Relaxed structures from a DFT study of atomic O adsorbed on hydroxylated anatase TiO2(001), with 4.7 terminal OH per nm²

They can include metastable forms and reference structures, such as a clean host or a free molecule. Learned potentials proposed many of the starting structures, and made any amorphous part.

A slab (H12O79Ti36), relaxed in r2SCAN+rVV10 with the first 63 atoms held:
127
Lattice="11.3252 0 0 0 11.3252 0 0 0 29" pbc="T T F"
H 8.209 0.358 5
H 1.219 0.565 5.51
H 5.074 3.08 5.616
O 7.602 0.597 5.709
H 11.316 2.146 5.725
O 0.296 0.587 5.818
O 3.492 0.589 5.821
H 3.692 1.567 5.768
H 7.426 2.144 5.76
O 11.254 3.138 5.788
O 4.137 3.077 5.883
O 7.269 3.125 5.881
O 0.017 5.879 6.621
O 3.733 5.895 6.627
O 7.56 5.909 6.598
O 11.28 9.149 6.622
O 3.805 9.166 6.598
O 7.571 9.197 6.658
Ti 11.31 4.165 7.205
Ti 3.755 10.856 7.22
Ti 7.536 10.867 7.233
Ti 3.772 4.221 7.28
Ti 7.527 4.213 7.252
Ti 11.322 10.812 7.269
Ti -0.001 7.499 7.414
Ti 3.772 7.538 7.405
Ti 7.549 7.511 7.417
O 9.453 11.131 7.65
O 5.666 11.151 7.643
O 1.909 3.917 7.657
O 9.411 4.004 7.693
O 5.644 4.198 7.778
O 5.663 7.532 7.775
O 9.434 7.519 7.785
O 1.884 7.566 7.78
O 1.871 10.9 7.752
O 3.765 3.738 9.233
O 7.541 3.722 9.218
O 11.323 3.737 9.187
O 7.551 11.246 9.197
O 11.315 11.25 9.237
O 3.781 11.277 9.204
O 3.774 7.502 9.328
O 7.546 7.479 9.333
O 11.324 7.494 9.337
Ti 1.874 3.714 9.639
Ti 9.431 3.734 9.633
Ti 5.655 11.305 9.639
Ti 9.438 11.298 9.65
Ti 5.659 3.75 9.663
Ti 1.887 7.501 9.727
Ti 5.658 7.518 9.728
Ti 9.437 7.51 9.728
Ti 1.89 11.271 9.658
O 1.877 1.839 10.058
O 5.665 1.846 10.059
O 9.434 1.844 10.06
O 1.883 5.615 10.093
O 5.657 5.631 10.125
O 9.435 5.617 10.103
O 1.894 9.389 10.119
O 5.66 9.404 10.093
O 9.427 9.398 10.096
O 9.438 3.711 11.633
O 5.639 11.294 11.606
O 9.447 11.29 11.638
O 1.854 3.728 11.674
O 5.668 3.728 11.692
O 1.928 7.518 11.668
O 5.67 7.518 11.705
O 9.376 7.513 11.668
O 1.875 11.296 11.655
Ti 1.88 9.415 12.04
Ti 5.651 9.416 12.031
Ti 9.424 9.398 12.029
Ti 5.65 1.831 12.083
Ti 1.879 1.859 12.105
Ti 9.434 1.861 12.085
Ti 1.874 5.618 12.075
Ti 5.666 5.589 12.118
Ti 9.437 5.588 12.135
O 3.768 9.425 12.43
O 7.539 9.446 12.431
O 11.314 9.353 12.431
O 7.551 1.82 12.499
O 11.316 1.81 12.542
O 3.758 1.851 12.535
O 3.782 5.63 12.534
O 0.002 5.723 12.503
O 7.534 5.628 12.644
O 5.67 1.467 13.985
O 1.893 5.981 13.992
O 9.423 9.332 13.993
O 1.879 9.452 13.986
O 5.649 9.509 13.974
O 1.871 1.708 14.093
O 9.416 1.69 14.078
O 9.614 4.868 14.079
O 9.421 6.321 14.132
O 5.594 5.75 14.152
Ti 7.534 9.427 14.349
Ti 11.317 9.363 14.349
Ti 3.765 9.456 14.351
Ti 3.784 1.44 14.519
Ti 7.549 1.411 14.462
Ti 11.324 1.418 14.508
Ti 0.075 6.032 14.542
Ti 3.748 6.104 14.502
Ti 7.418 6.088 14.618
O 3.793 7.79 15.101
O 7.601 11.073 15.131
O 11.273 11.07 15.08
O 0.08 7.761 15.158
O 7.393 7.804 15.154
O 3.732 11.081 15.164
O 4.041 2.529 15.891
O 7.264 2.564 15.87
O 3.394 5.014 15.944
O 11.256 2.491 16.016
H 3.823 3.502 15.982
O 0.389 5.044 15.995
H 0.19 4.07 16.067
H 7.602 4.157 16.095
O 7.591 5.149 16.095
H 6.341 2.559 16.181
H 2.454 5.016 16.213
H 10.62 2.271 16.706

A slab (H12O79Ti36), relaxed in r2SCAN+rVV10 with the first 63 atoms held:
127
Lattice="11.3252 0 0 0 11.3252 0 0 0 29" pbc="T T F"
H 8.209 0.358 5
H 1.219 0.565 5.51
H 5.074 3.08 5.616
O 7.602 0.597 5.709
H 11.316 2.146 5.725
O 0.296 0.587 5.818
O 3.492 0.589 5.821
H 3.692 1.567 5.768
H 7.426 2.144 5.76
O 11.254 3.138 5.788
O 4.137 3.077 5.883
O 7.269 3.125 5.881
O 0.017 5.879 6.621
O 3.733 5.895 6.627
O 7.56 5.909 6.598
O 11.28 9.149 6.622
O 3.805 9.166 6.598
O 7.571 9.197 6.658
Ti 11.31 4.165 7.205
Ti 3.755 10.856 7.22
Ti 7.536 10.867 7.233
Ti 3.772 4.221 7.28
Ti 7.527 4.213 7.252
Ti 11.322 10.812 7.269
Ti -0.001 7.499 7.414
Ti 3.772 7.538 7.405
Ti 7.549 7.511 7.417
O 9.453 11.131 7.65
O 5.666 11.151 7.643
O 1.909 3.917 7.657
O 9.411 4.004 7.693
O 5.644 4.198 7.778
O 5.663 7.532 7.775
O 9.434 7.519 7.785
O 1.884 7.566 7.78
O 1.871 10.9 7.752
O 3.765 3.738 9.233
O 7.541 3.722 9.218
O 11.323 3.737 9.187
O 7.551 11.246 9.197
O 11.315 11.25 9.237
O 3.781 11.277 9.204
O 3.774 7.502 9.328
O 7.546 7.479 9.333
O 11.324 7.494 9.337
Ti 1.874 3.714 9.639
Ti 9.431 3.734 9.633
Ti 5.655 11.305 9.639
Ti 9.438 11.298 9.65
Ti 5.659 3.75 9.663
Ti 1.887 7.501 9.727
Ti 5.658 7.518 9.728
Ti 9.437 7.51 9.728
Ti 1.89 11.271 9.658
O 1.877 1.839 10.058
O 5.665 1.846 10.059
O 9.434 1.844 10.06
O 1.883 5.615 10.093
O 5.657 5.631 10.125
O 9.435 5.617 10.103
O 1.894 9.389 10.119
O 5.66 9.404 10.093
O 9.427 9.398 10.096
O 9.441 3.711 11.633
O 5.641 11.293 11.606
O 9.45 11.29 11.638
O 1.856 3.728 11.674
O 5.67 3.728 11.692
O 1.931 7.518 11.668
O 5.673 7.518 11.705
O 9.377 7.513 11.669
O 1.877 11.296 11.655
Ti 1.882 9.414 12.04
Ti 5.653 9.415 12.031
Ti 9.426 9.397 12.029
Ti 5.653 1.83 12.083
Ti 1.882 1.859 12.105
Ti 9.437 1.861 12.086
Ti 1.875 5.617 12.074
Ti 5.668 5.589 12.118
Ti 9.438 5.588 12.134
O 3.77 9.425 12.431
O 7.541 9.447 12.431
O 11.316 9.351 12.431
O 7.554 1.821 12.5
O 11.318 1.811 12.544
O 3.76 1.852 12.535
O 3.784 5.63 12.534
O 0.003 5.724 12.502
O 7.536 5.627 12.644
O 5.672 1.461 13.983
O 1.895 5.978 13.992
O 9.425 9.333 13.993
O 1.881 9.452 13.986
O 5.651 9.508 13.975
O 1.875 1.706 14.092
O 9.42 1.691 14.08
O 9.619 4.866 14.078
O 9.422 6.319 14.132
O 5.595 5.75 14.152
Ti 7.536 9.428 14.35
Ti 11.32 9.36 14.349
Ti 3.768 9.455 14.351
Ti 0.001 1.416 14.511
Ti 3.787 1.439 14.518
Ti 7.552 1.412 14.462
Ti 0.076 6.029 14.541
Ti 3.749 6.103 14.502
Ti 7.419 6.089 14.618
O 3.793 7.789 15.101
O 7.604 11.074 15.132
O 11.276 11.069 15.08
O 0.082 7.759 15.156
O 7.397 7.805 15.154
O 3.733 11.081 15.164
O 4.051 2.53 15.888
O 7.254 2.569 15.865
O 3.396 5.012 15.943
O 11.272 2.483 16.024
H 3.829 3.503 15.98
O 0.39 5.041 15.995
H 0.191 4.067 16.071
H 7.599 4.156 16.092
O 7.593 5.148 16.093
H 6.327 2.566 16.165
H 2.456 5.014 16.214
H 10.671 2.242 16.738

A slab (H12O79Ti36), relaxed in r2SCAN+rVV10 with the first 63 atoms held:
127
Lattice="11.3252 0 0 0 11.3252 0 0 0 29" pbc="T T F"
H 8.209 0.358 5
H 1.219 0.565 5.51
H 5.074 3.08 5.616
O 7.602 0.597 5.709
H 11.316 2.146 5.725
O 0.296 0.587 5.818
O 3.492 0.589 5.821
H 3.692 1.567 5.768
H 7.426 2.144 5.76
O 11.254 3.138 5.788
O 4.137 3.077 5.883
O 7.269 3.125 5.881
O 0.017 5.879 6.621
O 3.733 5.895 6.627
O 7.56 5.909 6.598
O 11.28 9.149 6.622
O 3.805 9.166 6.598
O 7.571 9.197 6.658
Ti 11.31 4.165 7.205
Ti 3.755 10.856 7.22
Ti 7.536 10.867 7.233
Ti 3.772 4.221 7.28
Ti 7.527 4.213 7.252
Ti 11.322 10.812 7.269
Ti -0.001 7.499 7.414
Ti 3.772 7.538 7.405
Ti 7.549 7.511 7.417
O 9.453 11.131 7.65
O 5.666 11.151 7.643
O 1.909 3.917 7.657
O 9.411 4.004 7.693
O 5.644 4.198 7.778
O 5.663 7.532 7.775
O 9.434 7.519 7.785
O 1.884 7.566 7.78
O 1.871 10.9 7.752
O 3.765 3.738 9.233
O 7.541 3.722 9.218
O 11.323 3.737 9.187
O 7.551 11.246 9.197
O 11.315 11.25 9.237
O 3.781 11.277 9.204
O 3.774 7.502 9.328
O 7.546 7.479 9.333
O 11.324 7.494 9.337
Ti 1.874 3.714 9.639
Ti 9.431 3.734 9.633
Ti 5.655 11.305 9.639
Ti 9.438 11.298 9.65
Ti 5.659 3.75 9.663
Ti 1.887 7.501 9.727
Ti 5.658 7.518 9.728
Ti 9.437 7.51 9.728
Ti 1.89 11.271 9.658
O 1.877 1.839 10.058
O 5.665 1.846 10.059
O 9.434 1.844 10.06
O 1.883 5.615 10.093
O 5.657 5.631 10.125
O 9.435 5.617 10.103
O 1.894 9.389 10.119
O 5.66 9.404 10.093
O 9.427 9.398 10.096
O 9.439 3.711 11.633
O 5.638 11.293 11.606
O 9.447 11.29 11.638
O 1.854 3.728 11.674
O 5.668 3.728 11.692
O 1.929 7.518 11.668
O 5.671 7.518 11.705
O 9.375 7.513 11.669
O 1.875 11.296 11.656
Ti 1.88 9.415 12.04
Ti 5.651 9.415 12.031
Ti 9.424 9.397 12.029
Ti 5.65 1.83 12.083
Ti 1.88 1.859 12.105
Ti 9.434 1.861 12.085
Ti 1.874 5.618 12.074
Ti 5.666 5.588 12.119
Ti 9.437 5.587 12.134
O 3.768 9.425 12.431
O 7.539 9.447 12.431
O 11.314 9.353 12.431
O 7.551 1.821 12.499
O 11.316 1.811 12.543
O 3.758 1.852 12.535
O 3.782 5.629 12.534
O 0.002 5.724 12.502
O 7.535 5.627 12.644
O 5.67 1.462 13.983
O 1.893 5.987 13.99
O 9.423 9.334 13.993
O 1.88 9.45 13.986
O 5.649 9.507 13.975
O 1.873 1.709 14.093
O 9.416 1.686 14.078
O 9.618 4.867 14.078
O 9.421 6.319 14.132
O 5.594 5.749 14.152
Ti 7.534 9.427 14.35
Ti 11.318 9.363 14.349
Ti 3.766 9.454 14.352
Ti 3.784 1.438 14.519
Ti 7.549 1.41 14.462
Ti 11.324 1.418 14.508
Ti 0.075 6.033 14.541
Ti 3.748 6.103 14.501
Ti 7.418 6.088 14.618
O 3.795 7.789 15.103
O 7.6 11.072 15.133
O 11.275 11.07 15.081
O 0.078 7.762 15.159
O 7.395 7.804 15.154
O 3.731 11.08 15.164
O 4.048 2.527 15.891
O 7.256 2.565 15.867
O 3.391 5.008 15.938
O 11.258 2.493 16.014
H 3.827 3.5 15.981
O 0.394 5.045 15.992
H 0.192 4.071 16.063
H 7.599 4.153 16.093
O 7.592 5.146 16.093
H 6.331 2.561 16.17
H 2.451 5.008 16.205
H 10.629 2.271 16.711
